Relaxed structures: Im-3m Ta(100) on Pnma YF3(010)

8 cells of Ta(100) on 3 of YF3(010), with [001] along [100]; the film is strained by −1.2% and −3.3% in the plane and +3.3% along its normal. The learned potential PET-MAD placed the film on the substrate, for up to three pairs of terminations. DFT then relaxed up to 6 Å on each side of the interface, with the rest of the substrate held and the rest of the film rigid, and the same atoms of each slab alone.

The interface (F108Ta56Y36), relaxed in r2SCAN+rVV10:
200
Lattice="0 6.3697 0 -13.0189 0 0 0 0 44.8" pbc="T T F"
F -9.278 1.006 6.578
F -4.939 1.006 6.578
F -0.599 1.006 6.578
F -10.25 4.191 6.578
F -5.91 4.191 6.578
F -1.571 4.191 6.578
F -11.294 0.131 7.802
F -6.954 0.131 7.802
F -2.614 0.131 7.802
Y -10.507 2.375 7.846
Y -6.168 2.375 7.846
Y -1.828 2.375 7.846
F -12.57 3.318 7.802
F -8.231 3.318 7.802
F -3.891 3.318 7.802
Y -9.02 5.559 7.845
Y -4.68 5.559 7.845
Y -0.341 5.559 7.845
F -9.229 1.052 9.162
F -4.889 1.052 9.162
F -0.55 1.052 9.162
F -10.299 4.237 9.164
F -5.959 4.237 9.164
F -1.619 4.237 9.164
F -11.368 2.14 9.997
F -7.028 2.14 9.997
F -2.689 2.14 9.997
F -12.499 5.327 9.997
F -8.159 5.327 9.997
F -3.819 5.327 9.997
Y -12.746 0.836 11.289
Y -8.407 0.836 11.289
Y -4.067 0.836 11.289
F -9.048 3.051 11.298
F -4.709 3.051 11.298
F -0.369 3.051 11.298
Y -11.126 4.021 11.289
Y -6.786 4.021 11.289
Y -2.446 4.021 11.289
F -10.478 6.234 11.298
F -6.138 6.234 11.298
F -1.799 6.234 11.298
F -11.36 2.127 12.577
F -7.02 2.127 12.577
F -2.68 2.127 12.577
F -12.508 5.311 12.577
F -8.169 5.311 12.577
F -3.829 5.311 12.577
F -9.19 1.058 13.44
F -4.85 1.058 13.44
F -0.511 1.058 13.44
F -10.338 4.243 13.44
F -5.999 4.243 13.44
F -1.659 4.243 13.44
F -11.218 0.134 14.717
F -6.879 0.134 14.717
F -2.539 0.134 14.717
Y -10.578 2.351 14.717
Y -6.238 2.351 14.717
Y -1.898 2.351 14.717
F -12.65 3.319 14.717
F -8.31 3.319 14.717
F -3.97 3.319 14.717
Y -8.951 5.535 14.717
Y -4.611 5.535 14.717
Y -0.272 5.535 14.717
F -9.19 1.058 15.995
F -4.85 1.058 15.995
F -0.511 1.058 15.995
F -10.338 4.243 15.995
F -5.999 4.243 15.995
F -1.659 4.243 15.995
F -11.36 2.127 16.857
F -7.02 2.127 16.857
F -2.68 2.127 16.857
F -12.508 5.311 16.857
F -8.169 5.311 16.857
F -3.829 5.311 16.857
Y -12.747 0.834 18.135
Y -8.408 0.834 18.135
Y -4.068 0.834 18.135
F -9.049 3.051 18.135
F -4.709 3.051 18.135
F -0.369 3.051 18.135
Y -11.121 4.019 18.135
Y -6.781 4.019 18.135
Y -2.441 4.019 18.135
F -10.48 6.236 18.135
F -6.14 6.236 18.135
F -1.801 6.236 18.135
F -11.36 2.127 19.412
F -7.02 2.127 19.412
F -2.68 2.127 19.412
F -12.508 5.311 19.412
F -8.169 5.311 19.412
F -3.829 5.311 19.412
F -9.19 1.058 20.275
F -4.85 1.058 20.275
F -0.511 1.058 20.275
F -10.338 4.243 20.275
F -5.999 4.243 20.275
F -1.659 4.243 20.275
F -2.538 0.137 21.549
Y -6.238 2.352 21.543
Y -4.612 5.537 21.543
F -11.22 0.137 21.55
F -6.888 0.142 21.554
Y -1.889 2.349 21.554
Y -10.585 2.358 21.566
F -12.647 3.322 21.551
F -8.312 3.322 21.55
F -3.961 3.327 21.556
Y -8.96 5.535 21.555
Y -0.264 5.543 21.566
F -9.218 1.051 22.848
F -4.834 1.068 22.809
F -0.518 1.055 22.843
F -10.328 4.238 22.845
F -1.631 4.236 22.847
F -6.014 4.252 22.809
F -11.373 2.121 23.716
F -7.036 2.119 23.661
F -2.671 2.151 23.711
F -12.496 5.304 23.716
F -8.18 5.335 23.713
F -3.814 5.304 23.66
Y -4.077 0.839 24.939
F -4.75 3.052 24.907
Y -6.772 4.023 24.937
F -6.1 6.238 24.912
Y -12.744 0.807 25.034
Y -8.426 0.853 24.969
F -9 3.084 24.967
Y -11.124 3.992 25.033
Y -2.422 4.039 24.966
F -1.849 6.27 24.966
F -0.377 3.007 25.088
F -10.472 6.192 25.088
F -11.161 2.061 26.201
F -6.953 2.093 26.157
F -12.71 5.243 26.198
F -3.896 5.273 26.156
F -2.847 2.235 26.262
F -8 5.414 26.265
Ta -10.38 2.41 28.226
Ta -0.465 5.599 28.222
Ta -3.678 2.236 28.339
Ta -0.55 2.186 28.302
Ta -7.08 2.341 28.313
Ta -10.287 5.373 28.306
Ta -7.158 5.431 28.342
Ta -3.748 5.538 28.307
Ta -8.694 0.744 29.826
Ta -5.43 0.724 29.832
Ta -5.401 3.91 29.825
Ta -2.141 3.93 29.825
Ta -11.902 0.729 29.88
Ta -2.147 0.707 29.926
Ta -11.951 3.914 29.878
Ta -8.683 3.89 29.919
Ta -7.035 2.303 31.539
Ta -3.797 2.328 31.538
Ta -7.035 5.512 31.537
Ta -3.798 5.488 31.541
Ta -10.297 2.313 31.565
Ta -0.535 2.323 31.558
Ta -10.295 5.507 31.556
Ta -0.534 5.497 31.567
Ta -11.925 0.718 33.257
Ta -8.671 0.718 33.257
Ta -5.416 0.718 33.257
Ta -2.161 0.718 33.257
Ta -11.925 3.903 33.257
Ta -8.671 3.903 33.257
Ta -5.416 3.903 33.257
Ta -2.161 3.903 33.257
Ta -10.3 2.309 34.978
Ta -7.046 2.309 34.978
Ta -3.791 2.309 34.978
Ta -0.536 2.309 34.978
Ta -10.3 5.494 34.978
Ta -7.046 5.494 34.978
Ta -3.791 5.494 34.978
Ta -0.536 5.494 34.978
Ta -11.929 0.716 36.679
Ta -8.674 0.716 36.679
Ta -5.42 0.716 36.679
Ta -2.165 0.716 36.679
Ta -11.929 3.901 36.679
Ta -8.674 3.901 36.679
Ta -5.42 3.901 36.679
Ta -2.165 3.901 36.679
Ta -10.304 2.311 38.194
Ta -7.049 2.311 38.194
Ta -3.794 2.311 38.194
Ta -0.539 2.311 38.194
Ta -10.304 5.496 38.194
Ta -7.049 5.496 38.194
Ta -3.794 5.496 38.194
Ta -0.539 5.496 38.194

The strained slab of Im-3m Ta(100) alone (Ta56), relaxed in r2SCAN+rVV10:
56
Lattice="0 6.3697 0 -13.0189 0 0 0 0 23.04" pbc="T T F"
Ta -10.296 2.326 6.587
Ta -7.041 2.326 6.587
Ta -3.786 2.326 6.587
Ta -0.531 2.326 6.587
Ta -10.296 5.51 6.587
Ta -7.041 5.51 6.587
Ta -3.786 5.51 6.587
Ta -0.531 5.51 6.587
Ta -11.922 0.733 8.121
Ta -8.667 0.733 8.121
Ta -5.412 0.733 8.121
Ta -2.158 0.733 8.121
Ta -11.922 3.917 8.121
Ta -8.667 3.917 8.121
Ta -5.412 3.917 8.121
Ta -2.158 3.917 8.121
Ta -10.294 2.325 9.798
Ta -7.039 2.325 9.798
Ta -3.785 2.325 9.798
Ta -0.53 2.325 9.798
Ta -10.294 5.51 9.798
Ta -7.039 5.51 9.798
Ta -3.785 5.51 9.798
Ta -0.53 5.51 9.798
Ta -11.921 0.733 11.517
Ta -8.666 0.733 11.517
Ta -5.412 0.733 11.517
Ta -2.157 0.733 11.517
Ta -11.921 3.917 11.517
Ta -8.666 3.917 11.517
Ta -5.412 3.917 11.517
Ta -2.157 3.917 11.517
Ta -10.296 2.324 13.238
Ta -7.041 2.324 13.238
Ta -3.787 2.324 13.238
Ta -0.532 2.324 13.238
Ta -10.296 5.508 13.238
Ta -7.041 5.508 13.238
Ta -3.787 5.508 13.238
Ta -0.532 5.508 13.238
Ta -11.925 0.73 14.94
Ta -8.67 0.73 14.94
Ta -5.415 0.73 14.94
Ta -2.16 0.73 14.94
Ta -11.925 3.915 14.94
Ta -8.67 3.915 14.94
Ta -5.415 3.915 14.94
Ta -2.16 3.915 14.94
Ta -10.299 2.325 16.454
Ta -7.045 2.325 16.454
Ta -3.79 2.325 16.454
Ta -0.535 2.325 16.454
Ta -10.299 5.51 16.454
Ta -7.045 5.51 16.454
Ta -3.79 5.51 16.454
Ta -0.535 5.51 16.454
